Relaxed crystal structures

CsFe(SeO4)2 (P-3m1), relaxed in r2SCAN+U:
{"group": "P-3m1", "cell": {"a": 5.412, "c": 8.552}, "sites": [["Cs", "1a", 0, 0, 0], ["Fe", "1b", 0, 0, 0.5], ["Se", "2d", "1/3", "2/3", 0.2949], ["O", "2d", "1/3", "2/3", 0.1061], ["O", "6i", 0.1672, 0.8328, 0.3568]]}

CsFeRu2O8 (C2/m), relaxed in r2SCAN+U:
{"group": "C2/m", "cell": {"a": 8.514, "b": 5.733, "c": 8.613, "beta": 98.29}, "sites": [["Cs", "2a", 0, 0, 0], ["Fe", "2c", 0, 0, 0.5], ["Ru", "4i", 0.3891, 0, 0.6889], ["O", "4i", 0.2326, 0, 0.5286], ["O", "4i", 0.3243, 0, 0.8698], ["O", "8j", 0.0037, 0.2451, 0.6694]]}

CsYFe2O8 (P-3m1), relaxed in r2SCAN+U:
{"group": "P-3m1", "cell": {"a": 5.685, "c": 8.327}, "sites": [["Cs", "1a", 0, 0, 0], ["Y", "1b", 0, 0, 0.5], ["Fe", "2d", "1/3", "2/3", 0.2654], ["O", "2d", "1/3", "2/3", 0.0733], ["O", "6i", 0.1757, 0.8243, 0.3313]]}

Cs3YFe2O6 (P-3m1), relaxed in r2SCAN+U:
{"group": "P-3m1", "cell": {"a": 6.283, "c": 7.619}, "sites": [["Cs", "1a", 0, 0, 0], ["Y", "1b", 0, 0, 0.5], ["Fe", "2d", "1/3", "2/3", 0.3134], ["Cs", "2d", "1/3", "2/3", 0.7488], ["O", "6i", 0.1674, 0.8326, 0.3181]]}

CsFe(SO4)2 (P-3m1), relaxed in r2SCAN+U:
{"group": "P-3m1", "cell": {"a": 5.165, "c": 8.495}, "sites": [["Cs", "1a", 0, 0, 0], ["Fe", "1b", 0, 0, 0.5], ["S", "2d", "1/3", "2/3", 0.3002], ["O", "2d", "1/3", "2/3", 0.1294], ["O", "6i", 0.1775, 0.8225, 0.3588]]}
